Relaxed structures: Fddd RuGa2(111) on P3221 SiO2(01-11)

3 cells of RuGa2(111) on 2 of SiO2(01-11), with [2-1-1] along [1-213]; the film is strained by +3.0% and −4.4% in the plane and +0.4% along its normal. The learned potential PET-MAD placed the film on the substrate, for up to three pairs of terminations. DFT then relaxed up to 6 Å on each side of the interface, with the rest of the substrate held and the rest of the film rigid, and the same atoms of each slab alone.

The interface (72 Ga, 72 O, 36 Ru and 36 Si atoms), relaxed in r2SCAN+rVV10:
216
Lattice="-2.437 6.8404 0 -9.748 0 0 0 0 56" pbc="T T F"
O -11.077 5.478 7.171
O -6.203 5.478 7.171
O -7.939 3.472 7.97
O -3.066 3.472 7.97
Si -7.017 4.816 8.285
Si -2.143 4.816 8.285
O -9.861 1.616 8.435
O -4.987 1.616 8.435
Si -8.438 2.265 8.855
Si -3.564 2.265 8.855
O -7.445 0.99 8.984
O -2.571 0.99 8.984
Si -5.941 0.562 9.14
Si -1.067 0.562 9.14
O -8.102 5.864 9.074
O -3.228 5.864 9.074
O -11.042 4.306 9.643
O -6.168 4.306 9.643
O -8.648 2.708 10.416
O -3.774 2.708 10.416
O -5.596 0.84 11.086
O -0.722 0.84 11.086
Si -11.028 4.703 11.174
Si -6.154 4.703 11.174
O -10.036 5.973 11.458
O -5.162 5.973 11.458
Si -9.575 2.236 11.608
Si -4.701 2.236 11.608
O -7.569 5.136 11.809
O -2.695 5.136 11.809
O -10.605 3.386 12.037
O -5.731 3.386 12.037
Si -8.588 6.329 12.028
Si -3.714 6.329 12.028
O -8.641 1.922 12.864
O -3.767 1.922 12.864
O -8.641 6.646 13.604
O -3.767 6.646 13.604
Si -8.616 2.183 14.459
Si -3.742 2.183 14.459
O -10.51 5.115 14.607
O -5.636 5.115 14.607
O -7.656 3.445 14.78
O -2.782 3.445 14.78
Si -9.575 6.402 14.895
Si -4.701 6.402 14.895
O -10.093 2.519 15.009
O -5.219 2.519 15.009
O -8.073 0.849 15.182
O -3.199 0.849 15.182
Si -11.053 3.78 15.33
Si -6.179 3.78 15.33
O -8.641 6.158 16.185
O -3.767 6.158 16.185
O -11.078 4.042 16.926
O -6.204 4.042 16.926
Si -8.616 6.419 17.781
Si -3.742 6.419 17.781
O -8.073 2.51 17.929
O -3.199 2.51 17.929
O -5.219 0.84 18.101
O -0.345 0.84 18.101
Si -7.138 3.797 18.216
Si -2.264 3.797 18.216
O -10.093 6.755 18.331
O -5.219 6.755 18.331
O -8.073 5.085 18.503
O -3.199 5.085 18.503
Si -8.616 1.176 18.652
Si -3.742 1.176 18.652
O -6.204 3.553 19.507
O -1.33 3.553 19.507
O -8.641 1.437 20.247
O -3.767 1.437 20.247
Si -6.154 3.832 21.09
Si -11.064 3.854 21.096
O -3.143 6.807 21.211
O -5.232 5.136 21.368
O -10.094 5.101 21.46
O -8.057 6.731 21.529
Si -4.672 1.208 21.596
Si -9.56 1.274 21.564
O -7.66 4.117 21.555
O -2.818 4.186 21.557
O -10.555 2.517 21.811
O -5.597 2.51 21.809
Si -3.737 5.473 21.887
Si -8.607 5.307 22.08
O -3.744 1.057 22.901
O -8.614 1.25 22.868
O -3.709 5.774 23.449
O -8.613 5.122 23.686
Si -3.459 1.129 24.48
Si -8.333 1.157 24.457
O -5.263 3.999 24.602
O -2.256 2.161 24.711
O -10.527 6.434 24.72
Si -4.422 5.372 24.836
O -7.18 2.197 24.932
Si -9.534 5.222 25.023
O -5.567 6.514 25.094
O -9.629 1.362 25.415
O -4.727 1.617 25.422
O -10.268 3.834 25.416
Si -5.861 2.916 25.677
Si -1.131 2.345 25.908
O -3.298 5.336 25.955
O -8.648 5.661 26.298
Ga -2.545 6.574 27.127
Ga -4.037 1.949 27.328
Ga -8.013 4.292 27.328
Ga -5.38 6.117 27.927
Ga -7.11 1.569 28.07
Ru -5.838 3.606 28.064
Ga -1.432 3.981 28.121
Ru -1.771 1.558 28.167
Ru -9.982 6.073 28.373
Ga -9.186 0.924 29.443
Ru -4.923 1.086 29.441
Ru -8.972 3.402 29.385
Ru -3.297 5.691 29.407
Ga -3.485 3.201 29.534
Ga -7.513 5.481 29.563
Ga -2.61 0.455 30.468
Ga -6.649 2.755 30.491
Ga -10.719 5.025 30.555
Ga -6.838 0.249 30.837
Ga -1.108 2.498 30.823
Ga -5.156 4.8 30.847
Ga -2.652 6.671 31.742
Ga -4.261 2.087 31.764
Ga -8.332 4.367 31.763
Ru -8.534 1.888 32.061
Ru -2.845 4.165 32.059
Ru -6.904 6.435 32.057
Ru -1.911 1.423 32.996
Ru -5.973 3.703 32.996
Ru -10.034 5.984 32.996
Ga -6.191 1.227 33.269
Ga -10.253 3.507 33.269
Ga -4.567 5.787 33.269
Ga -9.34 0.783 34.213
Ga -3.654 3.063 34.213
Ga -7.715 5.343 34.213
Ga -3.805 0.567 34.529
Ga -7.867 2.847 34.529
Ga -2.181 5.127 34.529
Ga -6.961 0.118 35.474
Ga -1.274 2.398 35.474
Ga -5.336 4.678 35.474
Ru -5.552 2.201 35.742
Ru -9.614 4.481 35.742
Ru -3.927 6.761 35.742
Ru -8.672 1.733 36.703
Ru -2.986 4.013 36.703
Ru -7.047 6.293 36.703
Ga -3.205 1.536 36.976
Ga -7.266 3.817 36.976
Ga -11.328 6.097 36.976
Ga -6.353 1.092 37.919
Ga -10.415 3.373 37.919
Ga -4.729 5.653 37.919
Ga -0.819 0.877 38.236
Ga -4.88 3.157 38.236
Ga -8.942 5.437 38.236
Ga -3.974 0.427 39.18
Ga -8.036 2.708 39.18
Ga -2.349 4.988 39.18
Ru -8.251 0.23 39.449
Ru -2.565 2.51 39.449
Ru -6.627 4.79 39.449
Ru -5.685 2.042 40.409
Ru -9.747 4.322 40.409
Ru -4.061 6.603 40.409
Ga -9.966 1.846 40.683
Ga -4.28 4.126 40.683
Ga -8.341 6.406 40.683
Ga -3.366 1.402 41.626
Ga -7.428 3.682 41.626
Ga -11.49 5.962 41.626
Ga -7.58 1.186 41.942
Ga -1.893 3.466 41.942
Ga -5.955 5.746 41.942
Ga -0.987 0.737 42.887
Ga -5.049 3.017 42.887
Ga -9.11 5.297 42.887
Ru -5.265 0.54 43.155
Ru -9.326 2.82 43.155
Ru -3.64 5.1 43.155
Ru -8.397 0.092 44.079
Ru -2.71 2.372 44.079
Ru -6.772 4.652 44.079
Ga -6.976 2.174 44.395
Ga -11.037 4.455 44.395
Ga -5.351 6.735 44.395
Ga -10.153 1.756 45.33
Ga -4.467 4.036 45.33
Ga -8.529 6.316 45.33
Ga -4.594 1.542 45.68
Ga -8.655 3.822 45.68
Ga -2.969 6.102 45.68
Ga -7.856 1.035 46.537
Ga -2.169 3.315 46.537
Ga -6.231 5.595 46.537
Ru -2.3 0.854 46.738
Ru -6.362 3.134 46.738
Ru -10.424 5.414 46.738
Ru -5.349 0.456 47.831
Ru -9.411 2.736 47.831
Ru -3.724 5.016 47.831
Ga -0.222 0.36 48.278
Ga -4.283 2.64 48.278
Ga -8.345 4.92 48.278
Ga -7.257 1.814 48.852
Ga -1.57 4.094 48.852
Ga -5.632 6.374 48.852

The strained slab of Fddd RuGa2(111) alone (72 Ga and 36 Ru atoms), relaxed in r2SCAN+rVV10:
108
Lattice="-2.437 6.8404 0 -9.748 0 0 0 0 34.56" pbc="T T F"
Ga -9.638 0.176 6.488
Ga -3.951 2.457 6.488
Ga -8.013 4.737 6.488
Ga -6.95 1.65 7.056
Ga -11.01 3.93 7.055
Ga -5.325 6.21 7.056
Ru -1.787 1.538 7.54
Ru -5.849 3.818 7.54
Ru -9.91 6.098 7.54
Ru -4.873 1.171 8.599
Ru -8.935 3.451 8.599
Ru -3.249 5.731 8.599
Ga -9.01 0.976 8.801
Ga -3.323 3.256 8.8
Ga -7.385 5.536 8.801
Ga -2.598 0.439 9.676
Ga -6.66 2.719 9.676
Ga -10.721 4.999 9.676
Ga -6.749 0.206 10.027
Ga -1.063 2.487 10.027
Ga -5.124 4.767 10.027
Ga -4.246 2.098 10.959
Ga -8.308 4.378 10.959
Ga -2.621 6.658 10.959
Ru -8.496 1.888 11.264
Ru -2.81 4.168 11.264
Ru -6.872 6.448 11.264
Ru -1.882 1.426 12.202
Ru -5.943 3.706 12.202
Ru -10.005 5.986 12.202
Ga -6.162 1.23 12.475
Ga -10.224 3.51 12.475
Ga -4.538 5.79 12.475
Ga -9.311 0.785 13.418
Ga -3.624 3.066 13.418
Ga -7.686 5.346 13.418
Ga -3.776 0.57 13.735
Ga -7.838 2.85 13.735
Ga -2.152 5.13 13.735
Ga -6.931 0.12 14.679
Ga -1.245 2.401 14.679
Ga -5.307 4.681 14.679
Ru -5.523 2.203 14.948
Ru -9.584 4.483 14.948
Ru -3.898 6.763 14.948
Ru -8.643 1.735 15.909
Ru -2.957 4.015 15.909
Ru -7.018 6.295 15.909
Ga -3.175 1.539 16.182
Ga -7.237 3.819 16.182
Ga -11.299 6.099 16.182
Ga -6.324 1.095 17.125
Ga -10.386 3.375 17.125
Ga -4.699 5.655 17.125
Ga -0.789 0.879 17.442
Ga -4.851 3.159 17.442
Ga -8.913 5.439 17.442
Ga -3.945 0.43 18.386
Ga -8.006 2.71 18.386
Ga -2.32 4.99 18.386
Ru -8.222 0.233 18.654
Ru -2.536 2.513 18.654
Ru -6.598 4.793 18.654
Ru -5.656 2.045 19.615
Ru -9.718 4.325 19.615
Ru -4.032 6.605 19.615
Ga -9.937 1.849 19.889
Ga -4.25 4.129 19.889
Ga -8.312 6.409 19.889
Ga -3.337 1.404 20.832
Ga -7.399 3.685 20.832
Ga -11.46 5.965 20.832
Ga -7.551 1.189 21.148
Ga -1.864 3.469 21.148
Ga -5.926 5.749 21.148
Ga -0.958 0.74 22.093
Ga -5.019 3.02 22.093
Ga -9.081 5.3 22.093
Ru -5.235 0.542 22.361
Ru -9.297 2.822 22.361
Ru -3.611 5.102 22.361
Ru -8.368 0.095 23.285
Ru -2.681 2.375 23.285
Ru -6.743 4.655 23.285
Ga -6.947 2.177 23.601
Ga -11.008 4.457 23.601
Ga -5.322 6.737 23.601
Ga -10.124 1.759 24.536
Ga -4.438 4.039 24.536
Ga -8.499 6.319 24.536
Ga -4.564 1.544 24.886
Ga -8.626 3.825 24.886
Ga -2.94 6.105 24.886
Ga -7.827 1.037 25.743
Ga -2.14 3.317 25.743
Ga -6.202 5.598 25.743
Ru -2.271 0.856 25.944
Ru -6.333 3.136 25.944
Ru -10.395 5.417 25.944
Ru -5.32 0.459 27.037
Ru -9.381 2.739 27.037
Ru -3.695 5.019 27.037
Ga -0.193 0.363 27.483
Ga -4.254 2.643 27.483
Ga -8.316 4.923 27.483
Ga -7.228 1.816 28.058
Ga -1.541 4.096 28.058
Ga -5.603 6.377 28.058
